Relaxed structures from a DFT study of Co substituting for Si at the coincidence interface of B20 CoSi(001) with Ti-terminated TiN(111)

They can include metastable forms and reference structures, such as a clean host or a free molecule. Learned potentials proposed many of the starting structures, and made any amorphous part.

A slab (Co73N45Si71Ti60, net moment 17.1 μB), relaxed in r2SCAN with the first 54 atoms held:
249
Lattice="8.7644 0 0 -4.3822 13.1466 0 0 0 34.04" pbc="T T F"
N 2.917 3.534 12.516
N 0.014 3.611 12.501
N -1.472 6.168 12.519
N 1.44 6.208 12.533
N 4.38 0.949 12.618
N 1.45 0.997 12.553
N 7.294 0.954 12.572
N 5.823 3.569 12.569
N 4.365 6.162 12.551
N -0.006 8.824 12.609
N 2.901 8.774 12.597
N 5.819 8.817 12.614
N -1.475 11.44 12.634
N 4.403 11.509 12.608
N 1.457 11.472 12.668
Ti 7.329 2.768 13.596
Ti 2.895 5.268 13.582
Ti 2.973 10.552 13.641
Ti 0.004 0.122 13.714
Ti 2.877 0.099 13.688
Ti -0.015 5.352 13.735
Ti -1.472 7.897 13.672
Ti 5.854 0.094 13.85
Ti 4.371 2.693 13.777
Ti 1.453 2.789 13.754
Ti 5.835 5.296 13.75
Ti 1.444 7.903 13.841
Ti 4.337 7.865 13.765
Ti -2.953 10.542 13.784
Ti -0.01 10.596 13.877
Si 2.731 1.835 15.731
Co -0.924 4.048 15.664
Co 3.558 4.154 15.66
Si 2.69 6.474 15.738
Si 6.923 1.785 15.807
Si -1.687 6.347 15.753
Co -0.784 8.612 15.798
Co 3.519 8.699 15.791
Co -0.718 12.825 15.825
Co 3.406 12.785 15.813
Si -1.666 10.73 15.935
Si 2.469 10.727 15.968
Si 1.313 4.169 16.13
Si -3.056 12.839 16.119
Si 5.69 4.057 16.34
Si 5.723 8.518 16.328
Co 0.435 1.923 16.429
Co 0.453 6.366 16.543
Co 4.849 6.366 16.525
Si 1.326 8.508 16.544
Co 4.838 10.729 16.612
Si 1.307 12.811 16.645
Co 4.795 1.92 16.656
Co 0.402 10.696 16.824
Ti -0.01 0.081 6.525
Ti 2.912 0.08 6.527
Ti 5.834 0.082 6.527
Ti 1.451 2.716 6.506
Ti 4.373 2.715 6.508
Ti 7.296 2.717 6.51
Ti -0.01 5.357 6.502
Ti 2.911 5.357 6.504
Ti 5.835 5.36 6.505
Ti -1.471 7.991 6.52
Ti 1.449 7.992 6.52
Ti 4.374 7.991 6.521
Ti -2.931 10.608 6.531
Ti -0.011 10.607 6.534
Ti 2.913 10.61 6.536
N -0.01 1.831 7.635
N 2.915 1.831 7.636
N 5.833 1.831 7.638
N -1.472 4.468 7.623
N 1.453 4.468 7.624
N 4.373 4.469 7.624
N -0.011 7.105 7.639
N 2.912 7.104 7.637
N 5.833 7.106 7.642
N -1.47 9.73 7.661
N 1.451 9.73 7.662
N 4.371 9.729 7.66
N 2.91 12.35 7.658
N -2.928 12.35 7.658
N -0.009 12.35 7.66
Ti -0.012 3.582 8.833
Ti 2.917 3.58 8.838
Ti 5.832 3.575 8.835
Ti -1.471 6.214 8.845
Ti 1.453 6.214 8.834
Ti 4.37 6.211 8.841
Ti 4.373 0.946 8.862
Ti 7.293 0.949 8.858
Ti 1.454 0.953 8.853
Ti -2.93 8.847 8.875
Ti -0.011 8.845 8.874
Ti 2.909 8.843 8.872
Ti -1.464 11.472 8.885
Ti 1.45 11.469 8.883
Ti 4.373 11.471 8.874
N -0.009 0.074 10.124
N 2.921 0.064 10.126
N 5.829 0.068 10.136
N 1.457 2.704 10.092
N 4.378 2.697 10.097
N 7.291 2.704 10.094
N -0.01 5.345 10.091
N 2.914 5.334 10.084
N 5.83 5.337 10.091
N -1.475 7.966 10.121
N 1.448 7.971 10.124
N 4.372 7.966 10.119
N -2.929 10.59 10.14
N 2.908 10.589 10.141
N -0.009 10.589 10.152
Ti 0.006 1.829 11.339
Ti 1.438 4.448 11.306
Ti 4.392 4.443 11.346
Ti -1.482 4.471 11.341
Ti 2.917 1.825 11.356
Ti 5.827 1.812 11.358
Ti -0.004 7.092 11.362
Ti 2.906 7.094 11.361
Ti 5.819 7.078 11.369
Ti -1.464 9.723 11.417
Ti 1.437 9.722 11.421
Ti 4.372 9.714 11.395
Ti -2.937 12.325 11.366
Ti 0.008 12.326 11.438
Ti 2.908 12.355 11.401
Co 2.556 0.957 17.847
Co -1.782 5.378 17.844
Co 2.595 5.376 17.804
Co 7.02 0.997 17.945
Si -0.873 3.223 17.879
Si 3.453 3.242 17.881
Si -0.89 7.611 17.944
Si 3.503 7.625 17.925
Co -1.81 9.729 17.968
Co 2.616 9.761 18.012
Si -0.927 12.004 18.04
Si 3.51 11.987 18.015
Si 0.464 1.035 18.708
Si 0.476 5.402 18.674
Si 4.841 5.401 18.672
Si 4.834 1.046 18.779
Co 1.345 3.159 18.756
Co 5.743 3.174 18.785
Co 1.358 7.54 18.817
Co 5.725 7.528 18.811
Si 4.843 9.797 18.768
Si 0.468 9.78 18.86
Co -3.043 11.925 18.866
Co 1.351 11.948 18.902
Co -0.84 4.1 20.043
Co 3.525 4.098 20.035
Si 2.643 1.869 20.121
Si 7.049 1.871 20.142
Si -1.716 6.218 20.121
Si 2.666 6.22 20.111
Co -0.868 8.454 20.116
Co 3.562 8.462 20.104
Co -0.877 12.885 20.12
Co 3.543 12.871 20.134
Si -1.734 10.613 20.195
Si 2.67 10.627 20.19
Si 1.296 4.049 20.922
Si 5.677 4.051 20.924
Co 0.423 1.919 21.002
Co 4.792 1.924 21
Co 0.421 6.271 20.991
Co 4.804 6.273 20.982
Si 1.283 8.399 20.97
Si 5.676 8.408 20.98
Si -3.106 12.82 20.989
Si 1.271 12.832 20.992
Co 0.402 10.657 21.057
Co 4.799 10.667 21.07
Co 2.594 1.002 22.291
Co 6.995 1.001 22.292
Si -0.895 3.236 22.323
Si 3.481 3.233 22.323
Co -1.768 5.363 22.275
Co 2.619 5.358 22.266
Si -0.885 7.598 22.346
Si 3.503 7.577 22.344
Co -1.808 9.731 22.333
Co 2.612 9.686 22.256
Si -0.912 12.008 22.357
Si 3.444 11.961 22.407
Si 4.835 1.05 23.15
Si 0.484 5.413 23.137
Si 4.861 5.405 23.136
Si 0.47 1.056 23.15
Co 1.347 3.185 23.199
Co 5.725 3.18 23.193
Co 5.74 7.549 23.244
Co 1.361 7.551 23.215
Si 0.535 9.825 23.209
Si 4.798 9.816 23.222
Co -3.043 11.936 23.239
Co 1.276 12.017 23.168
Co -0.823 4.104 24.476
Co 3.556 4.101 24.479
Co 3.579 8.42 24.521
Co -0.822 8.494 24.477
Co 2.62 10.647 24.529
Co -0.854 12.877 24.507
Co 3.579 12.904 24.491
Si 2.655 1.87 24.561
Si 7.04 1.877 24.551
Si -1.703 6.232 24.551
Si 2.663 6.225 24.551
Si -1.736 10.619 24.586
Co 0.416 1.9 25.385
Co 4.794 1.884 25.377
Si 1.299 4.044 25.366
Si 5.683 4.029 25.363
Co 0.425 6.281 25.369
Co 4.801 6.265 25.373
Si 5.704 8.409 25.402
Si 1.331 8.466 25.361
Co 4.829 10.631 25.419
Co 0.361 10.651 25.426
Si -3.082 12.811 25.397
Si 1.305 12.774 25.359
Co 7.037 0.957 26.645
Co -1.718 5.326 26.645
Co 2.652 0.967 26.673
Co 2.672 5.327 26.654
Co -1.71 9.708 26.697
Co 2.686 9.7 26.731
Si 3.497 11.937 26.842
Si -0.848 3.191 26.925
Si 3.535 3.188 26.928
Si -0.834 7.554 26.934
Si -0.87 11.968 26.944
Si 3.559 7.549 26.962
Si 0.504 0.97 27.549
Si 4.898 0.957 27.535
Co 1.337 3.141 27.497
Co 5.723 3.124 27.492
Si 0.521 5.344 27.529
Si 4.91 5.327 27.543
Co 1.356 7.507 27.486
Co 5.749 7.484 27.509
Co -3.075 11.9 27.528
Co 1.328 11.895 27.51
Si 0.525 9.703 27.581
Si 4.924 9.685 27.586

A slab (Co73N45Si71Ti60, net moment 9.4 μB), relaxed in r2SCAN with the first 54 atoms held:
249
Lattice="8.7644 0 0 -4.3822 13.1466 0 0 0 34.04" pbc="T T F"
N 2.917 3.534 12.516
N 0.014 3.611 12.501
N -1.472 6.168 12.519
N 1.44 6.208 12.533
N 4.38 0.949 12.618
N 1.45 0.997 12.553
N 7.294 0.954 12.572
N 5.823 3.569 12.569
N 4.365 6.162 12.551
N -0.006 8.824 12.609
N 2.901 8.774 12.597
N 5.819 8.817 12.614
N -1.475 11.44 12.634
N 4.403 11.509 12.608
N 1.457 11.472 12.668
Ti 7.329 2.768 13.596
Ti 2.895 5.268 13.582
Ti 2.973 10.552 13.641
Ti 0.004 0.122 13.714
Ti 2.877 0.099 13.688
Ti -0.015 5.352 13.735
Ti -1.472 7.897 13.672
Ti 5.854 0.094 13.85
Ti 4.371 2.693 13.777
Ti 1.453 2.789 13.754
Ti 5.835 5.296 13.75
Ti 1.444 7.903 13.841
Ti 4.337 7.865 13.765
Ti -2.953 10.542 13.784
Ti -0.01 10.596 13.877
Si 2.731 1.835 15.731
Co -0.924 4.048 15.664
Co 3.558 4.154 15.66
Si 2.69 6.474 15.738
Si 6.923 1.785 15.807
Si -1.687 6.347 15.753
Co -0.784 8.612 15.798
Co 3.519 8.699 15.791
Co -0.718 12.825 15.825
Co 3.406 12.785 15.813
Si -1.666 10.73 15.935
Si 2.469 10.727 15.968
Si 1.313 4.169 16.13
Si -3.056 12.839 16.119
Si 5.69 4.057 16.34
Si 5.723 8.518 16.328
Co 0.435 1.923 16.429
Co 0.453 6.366 16.543
Co 4.849 6.366 16.525
Si 1.326 8.508 16.544
Co 4.838 10.729 16.612
Si 1.307 12.811 16.645
Co 4.795 1.92 16.656
Co 0.402 10.696 16.824
Co -2.923 8.915 4.725
Ti -0.007 0.077 6.525
Ti 2.91 0.074 6.527
Ti 5.835 0.08 6.521
Ti 1.451 2.716 6.499
Ti 4.377 2.716 6.502
Ti 7.293 2.717 6.504
Ti -0.016 5.359 6.5
Ti 2.917 5.359 6.503
Ti 5.835 5.374 6.496
Ti -1.502 8.014 6.527
Ti 1.45 7.992 6.522
Ti 4.405 8.015 6.526
Ti -2.93 10.574 6.541
Ti -0.026 10.601 6.516
Ti 2.928 10.602 6.519
N -0.011 1.83 7.63
N 2.917 1.829 7.631
N 5.833 1.828 7.634
N -1.475 4.469 7.618
N 1.454 4.471 7.618
N 4.376 4.47 7.618
N -0.001 7.101 7.636
N 2.904 7.1 7.634
N 1.451 9.735 7.648
N 5.833 7.106 7.658
N -1.468 9.732 7.682
N 4.369 9.732 7.681
N -0.007 12.346 7.653
N 2.909 12.345 7.651
N -2.928 12.363 7.663
Ti -0.013 3.582 8.829
Ti 2.918 3.579 8.834
Ti 5.832 3.577 8.831
Ti -1.464 6.211 8.847
Ti 1.453 6.212 8.83
Ti 4.364 6.209 8.843
Ti 4.373 0.946 8.858
Ti 7.293 0.949 8.853
Ti 1.453 0.958 8.853
Ti -2.93 8.85 8.905
Ti -0.003 8.84 8.874
Ti 2.903 8.837 8.871
Ti -1.464 11.482 8.887
Ti 1.45 11.466 8.873
Ti 4.373 11.481 8.877
N -0.01 0.078 10.125
N 2.922 0.068 10.126
N 5.829 0.068 10.133
N 1.457 2.706 10.092
N 4.379 2.698 10.094
N 7.29 2.704 10.092
N -0.009 5.342 10.092
N 2.915 5.331 10.084
N 5.83 5.337 10.089
N -1.471 7.964 10.127
N 1.448 7.97 10.126
N 4.369 7.964 10.124
N -2.929 10.595 10.146
N -0.008 10.589 10.149
N 2.908 10.589 10.138
Ti 0.006 1.829 11.338
Ti 1.438 4.447 11.303
Ti 4.393 4.442 11.344
Ti -1.483 4.471 11.339
Ti 2.917 1.825 11.355
Ti 5.827 1.813 11.357
Ti -0.004 7.092 11.361
Ti 2.906 7.095 11.36
Ti 5.819 7.077 11.37
Ti -1.463 9.724 11.418
Ti 1.437 9.723 11.418
Ti 4.37 9.715 11.396
Ti -2.937 12.324 11.365
Ti 0.009 12.326 11.436
Ti 2.907 12.355 11.4
Co 2.559 0.957 17.847
Co -1.783 5.375 17.844
Co 2.593 5.377 17.805
Co 7.019 0.998 17.943
Si -0.875 3.224 17.878
Si 3.455 3.244 17.883
Si -0.892 7.61 17.943
Si 3.506 7.628 17.929
Co -1.811 9.731 17.966
Co 2.616 9.761 18.011
Si -0.923 12.004 18.041
Si 3.509 11.985 18.012
Si 0.465 1.038 18.703
Si 0.474 5.405 18.676
Si 4.841 5.407 18.677
Si 4.836 1.046 18.779
Co 1.345 3.16 18.758
Co 5.74 3.176 18.786
Co 1.358 7.54 18.812
Co 5.728 7.534 18.803
Si 4.842 9.792 18.775
Si 0.469 9.779 18.858
Co -3.041 11.929 18.858
Co 1.355 11.946 18.903
Co -0.845 4.101 20.042
Co 3.52 4.101 20.037
Si 2.643 1.868 20.122
Si 7.046 1.875 20.14
Si -1.724 6.221 20.119
Si 2.663 6.226 20.114
Co -0.864 8.45 20.11
Co 3.537 8.458 20.109
Co -0.87 12.881 20.125
Co 3.544 12.877 20.124
Si -1.735 10.61 20.187
Si 2.67 10.622 20.198
Si 1.289 4.051 20.921
Si 5.668 4.054 20.924
Co 0.422 1.918 21
Co 4.789 1.917 21.002
Co 0.417 6.276 20.99
Co 4.797 6.276 20.99
Si 1.294 8.407 20.976
Si 5.671 8.41 20.971
Co 0.407 10.663 21.049
Co 4.805 10.664 21.043
Si -3.1 12.818 20.98
Si 1.28 12.82 20.996
Co 2.599 0.995 22.288
Co 6.987 0.998 22.284
Si -0.905 3.236 22.316
Si 3.474 3.236 22.317
Co -1.782 5.363 22.274
Co 2.602 5.364 22.271
Si -0.907 7.592 22.344
Si 3.487 7.598 22.347
Co -1.79 9.732 22.317
Co 2.605 9.739 22.306
Si -0.908 11.99 22.358
Si 3.477 11.991 22.357
Si 0.458 1.044 23.143
Si 4.846 1.044 23.148
Si 0.464 5.416 23.136
Si 4.851 5.422 23.139
Co 1.334 3.183 23.191
Co 5.717 3.184 23.189
Co 1.336 7.549 23.211
Co 5.721 7.567 23.239
Si 0.472 9.794 23.17
Si 4.849 9.801 23.189
Co -3.044 11.947 23.221
Co 1.336 11.945 23.219
Si 2.646 1.871 24.544
Si 7.024 1.869 24.541
Co -0.851 4.11 24.468
Co 3.539 4.108 24.463
Co -0.842 8.487 24.477
Co 3.535 8.482 24.493
Co -0.847 12.876 24.482
Co 3.529 12.875 24.485
Si -1.738 6.25 24.555
Si 2.647 6.242 24.55
Si -1.741 10.624 24.577
Si 2.65 10.615 24.577
Si 1.271 4.041 25.347
Si -3.102 12.826 25.341
Co 0.396 1.894 25.362
Co 4.778 1.891 25.364
Si 5.663 4.035 25.356
Co 0.393 6.269 25.374
Co 4.786 6.263 25.378
Si 1.285 8.426 25.373
Co 0.412 10.652 25.369
Co 4.783 10.669 25.42
Si 1.279 12.807 25.372
Si 5.606 8.475 25.464
Co 2.641 0.958 26.647
Co 7.021 0.972 26.648
Co 2.629 5.313 26.637
Co -1.698 9.732 26.638
Co -1.751 5.335 26.651
Co 2.635 9.687 26.694
Si -0.866 3.194 26.921
Si 3.518 3.181 26.919
Si 3.482 7.512 26.883
Si -0.877 7.593 26.901
Si -0.858 11.948 26.914
Si 3.491 11.975 26.858
Co -3.063 11.893 27.441
Si 0.495 0.98 27.525
Si 4.879 0.963 27.534
Co 1.324 3.137 27.471
Co 5.706 3.126 27.48
Si 0.488 5.33 27.531
Si 4.855 5.298 27.542
Co 1.309 7.5 27.491
Co 5.689 7.468 27.532
Si 0.491 9.714 27.549
Co 1.322 11.9 27.502

A slab (Co73N45Si71Ti60, net moment 16.2 μB), relaxed in r2SCAN with the first 54 atoms held:
249
Lattice="8.7644 0 0 -4.3822 13.1466 0 0 0 34.04" pbc="T T F"
N 2.917 3.534 12.516
N 0.014 3.611 12.501
N -1.472 6.168 12.519
N 1.44 6.208 12.533
N 4.38 0.949 12.618
N 1.45 0.997 12.553
N 7.294 0.954 12.572
N 5.823 3.569 12.569
N 4.365 6.162 12.551
N -0.006 8.824 12.609
N 2.901 8.774 12.597
N 5.819 8.817 12.614
N -1.475 11.44 12.634
N 4.403 11.509 12.608
N 1.457 11.472 12.668
Ti 7.329 2.768 13.596
Ti 2.895 5.268 13.582
Ti 2.973 10.552 13.641
Ti 0.004 0.122 13.714
Ti 2.877 0.099 13.688
Ti -0.015 5.352 13.735
Ti -1.472 7.897 13.672
Ti 5.854 0.094 13.85
Ti 4.371 2.693 13.777
Ti 1.453 2.789 13.754
Ti 5.835 5.296 13.75
Ti 1.444 7.903 13.841
Ti 4.337 7.865 13.765
Ti -2.953 10.542 13.784
Ti -0.01 10.596 13.877
Si 2.731 1.835 15.731
Co -0.924 4.048 15.664
Co 3.558 4.154 15.66
Si 2.69 6.474 15.738
Si 6.923 1.785 15.807
Si -1.687 6.347 15.753
Co -0.784 8.612 15.798
Co 3.519 8.699 15.791
Co -0.718 12.825 15.825
Co 3.406 12.785 15.813
Si -1.666 10.73 15.935
Si 2.469 10.727 15.968
Si 1.313 4.169 16.13
Si -3.056 12.839 16.119
Si 5.69 4.057 16.34
Si 5.723 8.518 16.328
Co 0.435 1.923 16.429
Co 0.453 6.366 16.543
Co 4.849 6.366 16.525
Si 1.326 8.508 16.544
Co 4.838 10.729 16.612
Si 1.307 12.811 16.645
Co 4.795 1.92 16.656
Co 0.402 10.696 16.824
Ti -0.01 0.081 6.525
Ti 2.912 0.08 6.527
Ti 5.834 0.082 6.527
Ti 1.451 2.716 6.506
Ti 4.373 2.715 6.508
Ti 7.296 2.717 6.51
Ti -0.01 5.357 6.502
Ti 2.911 5.357 6.504
Ti 5.835 5.36 6.505
Ti -1.471 7.991 6.52
Ti 1.449 7.992 6.52
Ti 4.374 7.991 6.52
Ti -2.931 10.608 6.531
Ti -0.01 10.608 6.534
Ti 2.913 10.61 6.536
N -0.01 1.831 7.635
N 2.916 1.831 7.636
N 5.833 1.831 7.638
N -1.472 4.468 7.623
N 1.453 4.468 7.624
N 4.373 4.469 7.624
N -0.011 7.105 7.639
N 2.912 7.104 7.637
N 5.833 7.106 7.642
N -1.47 9.73 7.661
N 1.451 9.73 7.662
N 4.371 9.729 7.66
N 2.91 12.35 7.658
N -2.928 12.35 7.658
N -0.009 12.35 7.66
Ti -0.012 3.582 8.833
Ti 2.917 3.58 8.838
Ti 5.832 3.575 8.835
Ti -1.471 6.214 8.844
Ti 1.453 6.214 8.834
Ti 4.37 6.211 8.841
Ti 4.373 0.946 8.862
Ti 7.293 0.949 8.858
Ti 1.454 0.953 8.853
Ti -2.93 8.847 8.875
Ti -0.011 8.845 8.874
Ti 2.909 8.843 8.872
Ti -1.464 11.472 8.884
Ti 1.45 11.469 8.883
Ti 4.373 11.471 8.874
N -0.009 0.074 10.124
N 2.921 0.064 10.126
N 5.829 0.068 10.136
N 1.457 2.704 10.092
N 4.378 2.697 10.097
N 7.291 2.704 10.094
N -0.01 5.345 10.091
N 2.914 5.334 10.084
N 5.83 5.337 10.091
N -1.475 7.966 10.121
N 1.448 7.971 10.124
N 4.372 7.966 10.118
N -2.929 10.59 10.139
N 2.908 10.589 10.141
N -0.009 10.589 10.151
Ti 0.006 1.829 11.339
Ti 1.438 4.448 11.306
Ti 4.392 4.443 11.346
Ti -1.482 4.471 11.341
Ti 2.917 1.825 11.356
Ti 5.827 1.812 11.358
Ti -0.004 7.092 11.362
Ti 2.906 7.094 11.361
Ti 5.819 7.078 11.368
Ti -1.464 9.723 11.417
Ti 1.437 9.722 11.421
Ti 4.372 9.714 11.395
Ti -2.937 12.325 11.366
Ti 0.008 12.326 11.438
Ti 2.908 12.355 11.401
Co 2.559 0.957 17.849
Co -1.782 5.372 17.843
Co 2.593 5.377 17.803
Co 7.018 0.997 17.945
Si -0.874 3.222 17.879
Si 3.453 3.243 17.882
Si -0.893 7.611 17.94
Si 3.507 7.628 17.925
Co -1.81 9.734 17.967
Co 2.613 9.762 18.012
Si -0.923 12.006 18.042
Si 3.508 11.985 18.014
Si 0.464 1.038 18.706
Si 0.473 5.401 18.673
Si 4.841 5.405 18.674
Si 4.834 1.045 18.782
Co 1.345 3.158 18.757
Co 5.74 3.173 18.787
Co 1.357 7.54 18.808
Co 5.73 7.536 18.797
Si 4.842 9.795 18.772
Si 0.467 9.784 18.862
Co -3.041 11.93 18.862
Co 1.353 11.944 18.907
Co -0.846 4.1 20.043
Co 3.52 4.099 20.036
Si 2.643 1.867 20.125
Si 7.045 1.871 20.143
Si -1.725 6.219 20.113
Si 2.662 6.223 20.106
Co -0.865 8.453 20.106
Co 3.534 8.459 20.099
Co -0.869 12.881 20.131
Co 3.543 12.877 20.128
Si -1.726 10.616 20.19
Si 2.667 10.621 20.202
Si 1.289 4.045 20.919
Si 5.666 4.051 20.923
Co 0.418 1.917 21.006
Co 4.792 1.917 21.008
Co 0.415 6.269 20.985
Co 4.799 6.277 20.981
Si 1.292 8.411 20.964
Si 5.669 8.415 20.955
Co 4.807 10.669 21.037
Si -3.101 12.823 20.985
Si 1.279 12.816 21.003
Co 0.409 10.661 21.076
Co 2.599 0.998 22.293
Co 6.979 0.99 22.299
Si -0.908 3.233 22.317
Si 3.472 3.239 22.324
Co 2.595 5.367 22.26
Co 6.976 5.36 22.269
Si -0.907 7.592 22.327
Si 3.483 7.588 22.328
Co -1.798 9.732 22.318
Co 2.608 9.725 22.311
Si -0.906 11.995 22.374
Si 3.475 11.985 22.361
Si 0.463 5.4 23.131
Si 4.835 5.419 23.13
Si 4.842 1.05 23.158
Si 0.462 1.054 23.156
Co 1.337 3.183 23.196
Co 5.711 3.189 23.193
Co 1.314 7.534 23.164
Co 5.731 7.555 23.223
Si 0.505 9.771 23.222
Si 4.847 9.818 23.173
Co 1.354 11.945 23.244
Co -3.062 11.956 23.233
Co -0.854 4.096 24.466
Co 3.524 4.137 24.474
Si -1.73 6.231 24.538
Co -0.88 8.493 24.47
Co 3.598 8.483 24.457
Co -0.853 12.894 24.491
Co 3.536 12.882 24.485
Si 2.642 1.885 24.557
Si 7.025 1.878 24.552
Si 2.606 6.304 24.586
Si -1.753 10.647 24.572
Si 2.61 10.561 24.615
Co 0.396 1.903 25.38
Co 4.777 1.911 25.373
Si 1.279 4.059 25.36
Si 5.654 4.055 25.355
Co 0.386 6.229 25.352
Co 4.768 6.293 25.354
Si 5.673 8.447 25.384
Co 1.34 8.484 25.401
Co 0.358 10.726 25.404
Co 4.767 10.692 25.396
Si -3.103 12.828 25.387
Si 1.275 12.84 25.38
Co -1.744 5.342 26.638
Co 2.641 0.989 26.662
Co 7.024 0.981 26.659
Co 2.654 5.343 26.665
Co -1.726 9.747 26.667
Si -0.828 7.595 26.848
Co 2.735 9.796 26.78
Si -0.867 3.208 26.921
Si 3.517 3.21 26.921
Si 3.503 7.592 26.901
Si -0.868 12 26.928
Si 3.522 12.002 26.961
Si 4.878 0.996 27.544
Co 1.322 3.149 27.494
Co 5.704 3.159 27.488
Si 0.489 5.332 27.54
Si 4.886 5.365 27.531
Co 5.729 7.523 27.472
Si 0.529 9.704 27.497
Co -3.047 11.926 27.52
Co 1.319 11.934 27.513
Si 0.502 0.983 27.554
Co 1.33 7.473 27.583
Si 4.928 9.736 27.579
